Relaxed crystal structures

Sc2SnTe (I41/amd), relaxed in r2SCAN+rVV10:
{"group": "I4_1/amd", "origin": 1, "cell": {"a": 5.866, "c": 11.772}, "sites": [["Sn", "4a", 0, 0, 0], ["Te", "4b", 0, 0, 0.5], ["Sc", "8e", 0, 0, 0.2454]]}

Li2SnTe3 (C2/m), relaxed in r2SCAN+rVV10:
{"group": "C2/m", "cell": {"a": 7.278, "b": 12.588, "c": 7.369, "beta": 108.97}, "sites": [["Sn", "4g", 0, 0.1657, 0], ["Li", "2b", 0, 0.5, 0], ["Li", "2c", 0, 0, 0.5], ["Li", "4h", 0, 0.6791, 0.5], ["Te", "4i", 0.2335, 0, 0.2513], ["Te", "8j", 0.2493, 0.3286, 0.2431]]}

Cu11Mg4Sn4SbTe20 (I-42m), relaxed in r2SCAN+rVV10:
{"group": "I-42m", "cell": {"a": 6.164, "c": 61.253}, "sites": [["Cu", "2a", 0, 0, 0], ["Sb", "2b", 0, 0, 0.5], ["Sn", "4e", 0, 0, 0.0981], ["Mg", "4e", 0, 0, 0.1995], ["Sn", "4e", 0, 0, 0.3005], ["Mg", "4e", 0, 0, 0.4013], ["Cu", "8h", 0, 0.5, 0.0476], ["Cu", "8h", 0, 0.5, 0.1489], ["Cu", "4d", 0, 0.5, 0.25], ["Te", "8i", 0.2325, 0.2325, 0.026], ["Te", "8i", 0.2494, 0.2494, 0.2278], ["Te", "8i", 0.247, 0.247, 0.4301], ["Te", "8i", 0.2504, 0.2504, 0.6268], ["Te", "8i", 0.2495, 0.2495, 0.8289]]}

Cu9Mg2GaSn4Te16 (P-42m), relaxed in r2SCAN+rVV10:
{"group": "P-42m", "cell": {"a": 6.137, "c": 24.471}, "sites": [["Cu", "1a", 0, 0, 0], ["Sn", "1d", 0.5, 0.5, 0], ["Sn", "2g", 0, 0, 0.2477], ["Mg", "2h", 0.5, 0.5, 0.2458], ["Ga", "1c", 0, 0, 0.5], ["Sn", "1b", 0.5, 0.5, 0.5], ["Cu", "4m", 0, 0.5, 0.1194], ["Cu", "4m", 0, 0.5, 0.3747], ["Te", "4n", 0.235, 0.235, 0.0645], ["Te", "4n", 0.2567, 0.2567, 0.3194], ["Te", "4n", 0.2362, 0.2362, 0.5693], ["Te", "4n", 0.2514, 0.2514, 0.8242]]}

Cu9Mg2GaSn4Te16 (P-4), relaxed in r2SCAN+rVV10:
{"group": "P-4", "cell": {"a": 6.133, "c": 24.44}, "sites": [["Ga", "1a", 0, 0, 0], ["Cu", "1c", 0.5, 0.5, 0], ["Cu", "1b", 0, 0, 0.5], ["Cu", "1d", 0.5, 0.5, 0.5], ["Cu", "2e", 0, 0, 0.2442], ["Cu", "2f", 0.5, 0.5, 0.2456], ["Sn", "2g", 0, 0.5, 0.1272], ["Mg", "2g", 0, 0.5, 0.3735], ["Sn", "2g", 0, 0.5, 0.6281], ["Cu", "2g", 0, 0.5, 0.8746], ["Te", "4h", 0.2733, 0.2392, 0.0596], ["Te", "4h", 0.2461, 0.2524, 0.3011], ["Te", "4h", 0.2496, 0.2506, 0.556], ["Te", "4h", 0.2351, 0.2681, 0.8107]]}

Cu11Mg4Sn4SbPo4Te16 (I-42m), relaxed in r2SCAN+rVV10:
{"group": "I-42m", "cell": {"a": 6.203, "c": 61.737}, "sites": [["Cu", "2a", 0, 0, 0], ["Sb", "2b", 0, 0, 0.5], ["Sn", "4e", 0, 0, 0.1005], ["Mg", "4e", 0, 0, 0.2002], ["Sn", "4e", 0, 0, 0.2998], ["Mg", "4e", 0, 0, 0.3992], ["Cu", "8h", 0, 0.5, 0.0513], ["Cu", "8h", 0, 0.5, 0.1505], ["Cu", "4d", 0, 0.5, 0.25], ["Po", "8i", 0.2306, 0.2306, 0.0275], ["Te", "8i", 0.2497, 0.2497, 0.2282], ["Te", "8i", 0.2475, 0.2475, 0.4276], ["Te", "8i", 0.2498, 0.2498, 0.6287], ["Te", "8i", 0.2496, 0.2496, 0.8278]]}

Cu9Mg2GaSn4Te16 (P2), relaxed in r2SCAN+rVV10:
{"group": "P2", "cell": {"a": 6.129, "b": 24.488, "c": 6.13, "beta": 89.9}, "sites": [["Ga", "1a", 0, -0.0001, 0], ["Cu", "1d", 0.5, -0.0002, 0.5], ["Sn", "1b", 0, 0.1279, 0.5], ["Cu", "1c", 0.5, 0.1246, 0], ["Cu", "1a", 0, 0.2529, 0], ["Mg", "1d", 0.5, 0.2552, 0.5], ["Sn", "1c", 0.5, 0.381, 0], ["Cu", "1b", 0, 0.3817, 0.5], ["Cu", "1a", 0, 0.4993, 0], ["Cu", "1d", 0.5, 0.5009, 0.5], ["Sn", "1b", 0, 0.6275, 0.5], ["Mg", "1c", 0.5, 0.6277, 0], ["Cu", "1a", 0, 0.756, 0], ["Cu", "1d", 0.5, 0.7546, 0.5], ["Cu", "1b", 0, 0.8745, 0.5], ["Sn", "1c", 0.5, 0.8728, 0], ["Te", "2e", 0.2746, 0.0596, 0.2396], ["Te", "2e", 0.2578, 0.19, 0.7835], ["Te", "2e", 0.2177, 0.3156, 0.2521], ["Te", "2e", 0.237, 0.4448, 0.7334], ["Te", "2e", 0.2515, 0.5563, 0.2468], ["Te", "2e", 0.2514, 0.6993, 0.7528], ["Te", "2e", 0.2347, 0.8108, 0.2685], ["Te", "2e", 0.2385, 0.9406, 0.7263]]}

Cu9Mg2InSn4Te16 (P-4), relaxed in r2SCAN+rVV10:
{"group": "P-4", "cell": {"a": 6.159, "c": 24.541}, "sites": [["In", "1a", 0, 0, 0], ["Sn", "1c", 0.5, 0.5, 0], ["Cu", "2g", 0, 0.5, 0.1286], ["Cu", "2g", 0, 0.5, 0.87], ["Sn", "2e", 0, 0, 0.2478], ["Cu", "2f", 0.5, 0.5, 0.2468], ["Mg", "2g", 0, 0.5, 0.374], ["Cu", "2g", 0, 0.5, 0.6268], ["Cu", "1b", 0, 0, 0.5], ["Sn", "1d", 0.5, 0.5, 0.5], ["Te", "4h", 0.2497, 0.2482, 0.0734], ["Te", "4h", 0.2802, 0.2528, 0.3113], ["Te", "4h", 0.2187, 0.2494, 0.564], ["Te", "4h", 0.2661, 0.2635, 0.8168]]}

Cu9Mg2InSn4Te16 (P-4), relaxed in r2SCAN:
{"group": "P-4", "cell": {"a": 6.192, "c": 24.688}, "sites": [["In", "1a", 0, 0, 0], ["Sn", "1c", 0.5, 0.5, 0], ["Cu", "2g", 0, 0.5, 0.1288], ["Cu", "2g", 0, 0.5, 0.8699], ["Sn", "2e", 0, 0, 0.2478], ["Cu", "2f", 0.5, 0.5, 0.2469], ["Mg", "2g", 0, 0.5, 0.374], ["Cu", "2g", 0, 0.5, 0.6267], ["Cu", "1b", 0, 0, 0.5], ["Sn", "1d", 0.5, 0.5, 0.5], ["Te", "4h", 0.2499, 0.2485, 0.0732], ["Te", "4h", 0.2797, 0.2524, 0.3114], ["Te", "4h", 0.2192, 0.2495, 0.564], ["Te", "4h", 0.266, 0.2635, 0.8166]]}

Cu9Mg2GaSn4Te16 (P-4), relaxed in r2SCAN:
{"group": "P-4", "cell": {"a": 6.167, "c": 24.559}, "sites": [["Ga", "1a", 0, 0, 0], ["Sn", "1c", 0.5, 0.5, 0], ["Cu", "2g", 0, 0.5, 0.1251], ["Cu", "2g", 0, 0.5, 0.8737], ["Sn", "2e", 0, 0, 0.2443], ["Cu", "2f", 0.5, 0.5, 0.2454], ["Mg", "2g", 0, 0.5, 0.3727], ["Cu", "2g", 0, 0.5, 0.6279], ["Cu", "1b", 0, 0, 0.5], ["Sn", "1d", 0.5, 0.5, 0.5], ["Te", "4h", 0.2382, 0.2369, 0.0692], ["Te", "4h", 0.2784, 0.251, 0.3095], ["Te", "4h", 0.2194, 0.2495, 0.5646], ["Te", "4h", 0.269, 0.2665, 0.8196]]}

Cu11Mg2BeInSn5Te20 (I-4), relaxed in r2SCAN:
{"group": "I-4", "cell": {"a": 6.154, "c": 61.396}, "sites": [["In", "2a", 0, 0, 0], ["Sn", "2b", 0, 0, 0.5], ["Cu", "2c", 0, 0.5, 0.25], ["Be", "2d", 0, 0.5, 0.75], ["Sn", "4e", 0, 0, 0.1003], ["Cu", "4e", 0, 0, 0.2028], ["Sn", "4e", 0, 0, 0.2978], ["Cu", "4e", 0, 0, 0.4], ["Cu", "4f", 0, 0.5, 0.052], ["Cu", "4f", 0, 0.5, 0.9472], ["Mg", "4f", 0, 0.5, 0.1508], ["Cu", "4f", 0, 0.5, 0.8482], ["Te", "8g", 0.2499, 0.248, 0.0296], ["Te", "8g", 0.2412, 0.2288, 0.2285], ["Te", "8g", 0.2334, 0.2368, 0.4257], ["Te", "8g", 0.2184, 0.2494, 0.6261], ["Te", "8g", 0.2224, 0.2445, 0.8234]]}

Cu11Mg2BeInSn5Te20 (I-4), relaxed in r2SCAN+rVV10:
{"group": "I-4", "cell": {"a": 6.122, "c": 61.046}, "sites": [["In", "2a", 0, 0, 0], ["Sn", "2b", 0, 0, 0.5], ["Cu", "2c", 0, 0.5, 0.25], ["Be", "2d", 0, 0.5, 0.75], ["Sn", "4e", 0, 0, 0.1003], ["Cu", "4e", 0, 0, 0.2028], ["Sn", "4e", 0, 0, 0.2978], ["Cu", "4e", 0, 0, 0.4001], ["Cu", "4f", 0, 0.5, 0.0519], ["Cu", "4f", 0, 0.5, 0.9472], ["Mg", "4f", 0, 0.5, 0.1508], ["Cu", "4f", 0, 0.5, 0.8482], ["Te", "8g", 0.2501, 0.2477, 0.0296], ["Te", "8g", 0.2408, 0.2287, 0.2285], ["Te", "8g", 0.2329, 0.2367, 0.4258], ["Te", "8g", 0.2173, 0.249, 0.626], ["Te", "8g", 0.2216, 0.2438, 0.8234]]}

Cu11Mg2BeInSn5Te20 (P1), relaxed in r2SCAN+rVV10:
{"group": "P1", "cell": {"a": 13.666, "b": 13.673, "c": 11.435, "alpha": 53.3, "beta": 53.32, "gamma": 90.04}, "sites": [["Cu", "1a", 0, 0, 0], ["Cu", "1a", 0.3918, 0.7862, 0.0344], ["Cu", "1a", 0.7917, 0.5963, 0.0199], ["Cu", "1a", 0.1937, 0.3796, 0.0314], ["Cu", "1a", 0.5813, 0.1823, 0.0409], ["Sn", "1a", 0.295, 0.0972, 0.0233], ["Sn", "1a", 0.6912, 0.8872, 0.0231], ["Sn", "1a", 0.0933, 0.6963, 0.0126], ["Sn", "1a", 0.4843, 0.4801, 0.0461], ["Sn", "1a", 0.8958, 0.2845, 0.02], ["Cu", "1a", 0.8454, 0.9331, 0.5288], ["Cu", "1a", 0.2488, 0.7457, 0.5172], ["Cu", "1a", 0.6372, 0.5404, 0.5245], ["Cu", "1a", 0.0395, 0.328, 0.5323], ["Cu", "1a", 0.4376, 0.1482, 0.5236], ["In", "1a", 0.9426, 0.6364, 0.5243], ["Cu", "1a", 0.3432, 0.4441, 0.5219], ["Mg", "1a", 0.7382, 0.2346, 0.5286], ["Be", "1a", 0.1418, 0.0395, 0.5243], ["Mg", "1a", 0.5419, 0.8396, 0.5268], ["Te", "1a", 0.0059, 0.9224, 0.2646], ["Te", "1a", 0.3984, 0.7032, 0.2957], ["Te", "1a", 0.801, 0.5168, 0.2798], ["Te", "1a", 0.1952, 0.2907, 0.302], ["Te", "1a", 0.5999, 0.1195, 0.2848], ["Te", "1a", 0.7306, 0.8119, 0.272], ["Te", "1a", 0.1315, 0.6017, 0.2729], ["Te", "1a", 0.5201, 0.4148, 0.2933], ["Te", "1a", 0.9264, 0.2021, 0.2808], ["Te", "1a", 0.3086, 0.0068, 0.3064], ["Te", "1a", 0.1764, 0.9905, 0.7392], ["Te", "1a", 0.5735, 0.7738, 0.7789], ["Te", "1a", 0.9756, 0.5778, 0.7751], ["Te", "1a", 0.3731, 0.3857, 0.7527], ["Te", "1a", 0.7671, 0.1754, 0.78], ["Te", "1a", 0.0867, 0.2699, 0.7442], ["Te", "1a", 0.4544, 0.0486, 0.7819], ["Te", "1a", 0.8903, 0.8717, 0.7455], ["Te", "1a", 0.2617, 0.6459, 0.7792], ["Te", "1a", 0.6551, 0.4488, 0.778]]}
